Relaxed surfaces of HfSSi2NbSb (P4/nmm)

Miller indices refer to the conventional cell with roughly a = 3.6 Å, c = 16.3 Å. A slab's termination, or an adsorbate's site, needn't be the most stable one. Unless it was free, the lattice is the bulk crystal's, which may come from another functional.

A (001) slab (2 Hf, 2 Nb, 2 S, 2 Sb and 4 Si atoms), relaxed in r2SCAN:
12
Lattice="3.5917 0 0 0 3.5917 0 0 0 29.3432" pbc="T T F"
S 0.898 0.898 7.415
Hf 2.694 2.694 8.389
Si 2.694 0.898 10.496
Si 0.898 2.694 10.496
Nb 0.898 0.898 12.487
Sb 2.694 2.694 13.707
Sb 0.898 0.898 15.636
Nb 2.694 2.694 16.856
Si 2.694 0.898 18.847
Si 0.898 2.694 18.847
Hf 0.898 0.898 20.954
S 2.694 2.694 21.928

A (102) slab (8 Hf, 8 Nb, 8 S, 8 Sb and 16 Si atoms), relaxed in r2SCAN:
48
Lattice="3.5917 0 0 0 17.7759 0 0 0 27.2759" pbc="T T F"
Sb 0.898 4.744 7.25
S 0.898 13.745 7.611
Si 0.898 0.848 7.939
Si 0.898 10.175 7.853
Nb 2.694 2.79 8.628
Nb 0.898 7.707 8.684
Hf 2.694 12.278 8.83
Hf 0.898 16 8.945
Si 2.694 9.501 9.399
Si 2.694 0.296 9.531
Sb 2.694 5.72 9.599
S 2.694 14.64 10.178
Sb 0.898 3.27 10.712
S 0.898 12.199 10.817
Si 0.898 8.691 11.055
Si 0.898 17.415 11.298
Nb 0.898 6.134 11.878
Nb 2.694 1.451 12.007
Hf 2.694 10.654 12.009
Hf 0.898 14.745 12.111
Si 2.694 7.943 12.665
Si 2.694 16.727 12.957
Sb 2.694 4.306 13.103
S 2.694 13.216 13.304
S 0.898 10.724 13.972
Sb 0.898 1.858 14.173
Si 0.898 7.213 14.319
Si 0.898 15.997 14.611
Hf 2.694 9.195 15.165
Nb 0.898 4.713 15.269
Hf 0.898 13.286 15.267
Nb 2.694 0.03 15.398
Si 2.694 6.525 15.977
Si 2.694 15.249 16.221
S 2.694 11.741 16.459
Sb 2.694 2.894 16.564
S 0.898 9.3 17.098
Sb 0.898 0.444 17.677
Si 0.898 5.868 17.745
Si 0.898 14.439 17.877
Hf 2.694 7.94 18.331
Hf 0.898 11.662 18.446
Nb 0.898 3.375 18.648
Nb 2.694 16.233 18.592
Si 2.694 5.317 19.337
Si 2.694 13.765 19.423
S 2.694 10.195 19.665
Sb 2.694 1.421 20.026

A (112) slab (10 Hf, 10 Nb, 10 S, 10 Sb and 20 Si atoms), relaxed in r2SCAN:
60
Lattice="5.0794 0 0 0 17.0347 0 0 0 25.9979" pbc="T T F"
Sb 2.54 4.809 7.028
Nb 0 4.359 7.652
S 0 14.15 7.815
Hf 2.54 13.392 8.024
Si 1.282 2.169 8.13
Si 3.798 2.169 8.13
Sb 0 7.56 8.159
Si 1.254 10.965 8.175
Si 3.825 10.965 8.175
S 2.54 16.016 8.483
Nb 2.54 8.734 8.802
Hf 0 16.759 8.839
Nb 2.54 3.752 9.916
Hf 0 12.622 10.11
Sb 0 5.036 10.239
S 2.54 13.455 10.45
Si 1.264 1.53 10.568
Si 3.815 1.53 10.568
Si 1.275 10.195 10.558
Si 3.805 10.195 10.558
Sb 2.54 6.715 10.704
S 0 15.292 10.914
Nb 0 7.912 11.177
Hf 2.54 16.126 11.164
Nb 0 3.058 12.39
Hf 2.54 11.839 12.475
Sb 2.54 4.227 12.71
S 0 12.704 12.715
Si 1.269 0.811 13.024
Si 3.811 0.811 13.024
Si 1.271 9.408 12.974
Si 3.808 9.408 12.974
Sb 0 5.992 13.288
S 2.54 14.55 13.283
Hf 0 15.415 13.523
Nb 2.54 7.161 13.608
Nb 2.54 2.307 14.821
Hf 0 11.128 14.834
S 2.54 11.962 15.084
Sb 0 3.504 15.294
Si 1.265 0.024 15.439
Si 3.815 0.024 15.439
Si 1.276 8.689 15.43
Si 3.804 8.689 15.43
S 0 13.799 15.548
Sb 2.54 5.183 15.759
Hf 2.54 14.631 15.888
Nb 0 6.467 16.082
Nb 0 1.485 17.196
Hf 2.54 10.495 17.159
S 0 11.238 17.515
Sb 2.54 2.659 17.839
Si 1.285 16.289 17.823
Si 3.794 16.289 17.823
Si 1.258 8.05 17.868
Si 3.822 8.05 17.868
Hf 0 13.862 17.974
S 2.54 13.104 18.183
Nb 2.54 5.86 18.346
Sb 0 5.41 18.97

A (113) slab (10 Hf, 10 Nb, 10 S, 10 Sb and 20 Si atoms), relaxed in r2SCAN:
60
Lattice="5.0794 0 0 2.5397 17.9564 0 0 0 25.7482" pbc="T T F"
Sb 2.54 6.222 7.223
Si 1.292 9.037 7.747
Si 3.788 9.037 7.747
S 2.54 12.204 7.82
Hf 5.079 11.435 7.911
Sb 2.54 1.841 8.05
Nb 5.079 6.726 8.121
Nb 5.079 1.39 8.67
S 5.079 13.956 8.751
Si 3.831 17.126 8.886
Si 6.328 17.126 8.886
Hf 2.54 14.63 9.219
Sb 5.079 4.285 9.53
Hf 2.54 10.392 9.887
Si 1.262 7.938 10.012
Si 3.817 7.938 10.012
Nb 2.54 5.62 10.187
S 5.079 11.174 10.331
Nb 2.54 0.502 10.882
S 2.54 12.9 11.056
Si 3.798 16.173 11.209
Si 6.361 16.173 11.209
Sb 5.079 1.668 11.352
Hf 5.079 13.685 11.425
Sb 2.54 3.342 11.919
Hf 5.079 9.279 12.104
Si 1.279 6.784 12.236
Si 3.8 6.784 12.236
Nb 5.079 4.467 12.536
S 2.54 10.089 12.464
Nb 2.54 17.436 13.212
S 5.079 11.815 13.285
Si 3.819 15.119 13.512
Si 6.34 15.119 13.512
Hf 2.54 12.624 13.644
Sb 2.54 0.605 13.83
Hf 2.54 8.218 14.323
Sb 5.079 2.279 14.396
Si 1.258 5.731 14.539
Si 3.821 5.731 14.539
S 5.079 9.004 14.692
Nb 2.54 3.445 14.866
S 2.54 10.73 15.417
Nb 5.079 16.283 15.561
Si 3.802 13.966 15.737
Si 6.357 13.966 15.737
Hf 5.079 11.512 15.861
Sb 2.54 17.619 16.218
Hf 5.079 7.274 16.53
Si 1.291 4.778 16.863
Si 3.788 4.778 16.863
S 2.54 7.947 16.997
Nb 5.079 2.557 17.078
Nb 2.54 15.177 17.627
Sb 2.54 2.106 17.698
Hf 2.54 10.468 17.837
S 5.079 9.699 17.928
Si 3.831 12.867 18.001
Si 6.327 12.867 18.001
Sb 5.079 15.682 18.525

A (223) slab (18 Hf, 18 Nb, 18 S, 18 Sb and 36 Si atoms), relaxed in r2SCAN with the first 42 atoms held:
108
Lattice="5.0794 0 0 2.5397 33.4002 0 0 0 26.4234" pbc="T T F"
Sb 5.079 6.824 11.227
Hf 5.079 29.016 11.209
Si 1.27 1.535 11.292
Si 3.81 1.535 11.292
S 2.54 29.86 11.407
Nb 2.54 8.012 11.505
Nb 2.54 20.174 11.746
S 5.079 31.726 11.844
Sb 5.079 21.362 12.024
Si 3.81 26.651 11.959
Si 6.349 26.651 11.959
Hf 2.54 32.571 12.042
Hf 5.079 12.026 12.446
Si 3.81 17.946 12.528
Si 6.349 17.946 12.528
Sb 2.54 23.234 12.463
S 2.54 12.87 12.643
Nb 5.079 24.423 12.741
Nb 2.54 3.184 12.982
S 5.079 14.736 13.081
Si 1.27 9.661 13.196
Si 3.81 9.661 13.196
Sb 5.079 4.372 13.261
Hf 2.54 15.581 13.278
Sb 2.54 6.245 13.699
Hf 2.54 28.436 13.682
Si 1.27 0.956 13.765
Si 3.81 0.956 13.765
S 5.079 29.281 13.88
Nb 5.079 7.433 13.978
Nb 5.079 19.595 14.219
S 2.54 31.147 14.317
Si 3.81 26.072 14.432
Si 6.349 26.072 14.432
Sb 2.54 20.783 14.497
Hf 5.079 31.991 14.515
Hf 2.54 11.447 14.918
Sb 5.079 22.655 14.936
Si 3.81 17.366 15.001
Si 6.349 17.366 15.001
S 5.079 12.291 15.116
Nb 2.54 23.843 15.214
Sb 5.079 4.622 7.568
S 2.54 13.935 7.633
Hf 5.079 13.201 7.9
S 5.079 15.957 8.104
Nb 2.54 4.207 8.22
Si 1.279 10.798 8.243
Si 3.801 10.798 8.243
Sb 2.54 7.416 8.532
Hf 2.54 16.476 8.628
Si 1.255 2.04 8.819
Si 3.825 2.04 8.819
S 5.079 30.324 8.792
Hf 2.54 29.573 9.03
Nb 5.079 8.623 9.08
Sb 2.54 21.834 9.292
S 2.54 32.259 9.34
Nb 5.079 20.69 9.425
Si 3.82 27.175 9.48
Si 6.339 27.175 9.48
Hf 5.079 33.027 9.669
Sb 5.079 23.944 9.761
Hf 2.54 12.585 10.043
Si 3.796 18.523 9.998
Si 6.363 18.523 9.998
S 5.079 13.461 10.297
Nb 2.54 24.997 10.329
Nb 5.079 3.733 10.512
Si 1.265 10.225 10.7
Si 3.814 10.225 10.7
S 2.54 15.254 10.698
Sb 2.54 5.056 10.75
Hf 5.079 16.132 10.864
S 2.54 14.138 15.422
Nb 5.079 2.618 15.458
Si 1.266 9.071 15.685
Si 3.813 9.071 15.685
Hf 5.079 14.995 15.68
Sb 2.54 3.871 15.863
Hf 5.079 27.979 16.041
Si 1.273 0.401 16.213
Si 3.806 0.401 16.213
Sb 5.079 5.574 16.242
S 2.54 28.731 16.384
Nb 2.54 6.893 16.474
Nb 2.54 18.992 16.635
S 5.079 30.574 16.808
Si 3.789 25.546 16.906
Si 6.369 25.546 16.906
Hf 2.54 31.411 16.877
Sb 5.079 20.183 17.19
Hf 5.079 10.991 17.291
Si 3.821 16.815 17.444
Si 6.337 16.815 17.444
Nb 5.079 23.396 17.5
S 2.54 11.761 17.592
Hf 2.54 14.414 17.834
Nb 2.54 1.966 17.871
S 5.079 13.679 18.107
Si 1.283 8.598 18.157
Si 3.796 8.598 18.157
Sb 2.54 22.983 18.151
Sb 5.079 3.191 18.459
Si 3.831 33.229 18.583
Si 6.328 33.229 18.583
Nb 5.079 6.45 18.77
Sb 2.54 6.045 19.431

A (214) slab (14 Hf, 14 Nb, 14 S, 14 Sb and 28 Si atoms), relaxed in r2SCAN:
84
Lattice="8.0313 0 0 3.2125 17.4832 0 0 0 25.4168" pbc="T T F"
Sb 4.574 12.275 7.29
S 2.898 3.697 7.557
Si 3.719 7.135 7.884
Nb 6.64 14.082 7.948
Si 5.319 16.279 7.933
Sb 9.304 13.961 8.162
Hf 5.093 4.743 8.315
Si 6.027 7.393 8.624
Nb 4.422 9.511 8.637
Sb 6.922 10.877 8.646
Si 7.674 16.404 8.629
Hf 2.989 1.304 8.761
S 7.609 4.316 8.908
S 5.323 2.205 9.069
Si 8.394 7.681 9.272
Nb 3.679 14.578 9.296
Hf 1.985 5.359 9.435
Si 10.044 16.676 9.352
Si 2.785 7.97 10.023
Nb 9.23 10.058 10.125
Si 4.416 16.976 10.09
Hf 7.593 1.783 10.207
Sb 3.5 11.651 10.218
S 1.996 2.829 10.533
Sb 6.039 13.549 10.504
S 4.372 4.887 10.623
Si 5.192 8.283 10.798
Hf 6.836 5.969 10.931
Nb 8.425 15.074 10.859
Si 6.845 17.18 10.9
Si 7.61 8.573 11.514
Nb 5.978 10.726 11.532
Hf 4.436 2.302 11.601
Si 9.259 17.447 11.658
Sb 8.45 12.175 11.792
S 1.208 5.465 11.941
S 6.829 3.404 12.012
Sb 2.823 14.203 11.963
Si 1.986 8.882 12.289
Nb 5.227 15.641 12.336
Si 0.413 0.264 12.402
Hf 3.577 6.604 12.386
Hf 1.241 2.841 13.03
Si 4.405 9.18 13.015
Si 2.833 0.563 13.128
Nb 2.804 11.287 13.081
S 6.022 6.041 13.404
S 3.611 3.98 13.476
Sb 5.208 12.725 13.454
Sb 7.612 14.752 13.625
Hf 8.414 7.143 13.816
Si 6.804 9.481 13.758
Si 5.24 0.872 13.903
Nb 10.085 16.202 13.885
Hf 6.014 3.476 14.486
Si 9.218 9.748 14.517
Si 7.658 1.161 14.619
Nb 7.638 11.854 14.558
S 8.478 4.558 14.794
S 2.823 6.616 14.884
Sb 10.024 13.378 14.913
Hf 5.257 7.662 15.21
Sb 4.531 15.277 15.199
Si 3.615 9.952 15.327
Nb 6.833 16.87 15.292
Si 2.034 1.475 15.394
Hf 2.834 4.086 15.982
Si 4.456 1.764 16.144
Si 6.018 10.252 16.065
Nb 4.352 12.35 16.121
S 7.528 7.24 16.348
S 5.241 5.128 16.508
Hf 1.83 8.141 16.656
Si 6.823 2.052 16.793
Si 8.388 10.524 16.788
Sb 9.141 16.051 16.771
Nb 3.609 17.417 16.78
Hf 7.757 4.702 17.102
Sb 6.759 12.967 17.255
Si 1.1 2.31 17.533
Si 2.712 10.649 17.483
Nb 9.423 12.846 17.469
S 1.921 5.748 17.859
Sb 3.457 14.653 18.126

A (111) slab (10 Hf, 10 Nb, 10 S, 10 Sb and 20 Si atoms), relaxed in r2SCAN:
60
Lattice="5.0794 0 0 2.5397 16.4569 0 0 0 27.2497" pbc="T T F"
Sb 5.079 9.401 7.031
Nb 2.54 9.737 7.87
Si 1.276 3.078 8.148
Si 3.803 3.078 8.148
S 2.54 14.542 8.399
Hf 5.079 13.863 8.704
S 2.54 0.019 8.832
Hf 5.079 0.791 9.074
Si 3.816 11.479 9.207
Si 6.343 11.479 9.207
Sb 5.079 5.949 9.37
Nb 2.54 4.817 9.611
Sb 2.54 7.853 9.796
Nb 5.079 9.272 10.089
Si 1.263 2.745 10.583
Si 3.816 2.745 10.583
Hf 2.54 13.329 10.901
S 5.079 14.171 11.108
S 2.54 16.033 11.335
Hf 2.54 0.438 11.471
Si 3.817 10.957 11.681
Si 6.342 10.957 11.681
Nb 5.079 4.545 12.081
Sb 2.54 5.737 12.258
Sb 5.079 7.553 12.348
Nb 2.54 8.786 12.612
Si 1.271 2.404 13.071
Si 3.808 2.404 13.071
Hf 5.079 12.856 13.337
S 2.54 13.734 13.478
S 5.079 15.652 13.772
Hf 5.079 0.073 13.912
Si 3.808 10.525 14.179
Si 6.351 10.525 14.179
Nb 2.54 4.144 14.638
Sb 5.079 5.377 14.902
Sb 2.54 7.192 14.992
Nb 5.079 8.385 15.169
Si 1.263 1.972 15.569
Si 3.817 1.972 15.569
Hf 2.54 12.492 15.778
S 5.079 13.353 15.914
S 2.54 15.216 16.142
Hf 5.079 16.057 16.349
Si 3.816 10.185 16.667
Si 6.343 10.185 16.667
Nb 5.079 3.657 17.161
Sb 2.54 5.076 17.454
Nb 2.54 8.113 17.639
Sb 5.079 6.98 17.88
Si 1.264 1.451 18.043
Si 3.816 1.451 18.043
Hf 5.079 12.138 18.175
S 2.54 12.91 18.418
Hf 2.54 15.523 18.546
S 5.079 14.845 18.851
Si 3.803 9.852 19.101
Si 6.356 9.852 19.101
Nb 2.54 3.193 19.379
Sb 5.079 3.529 20.219
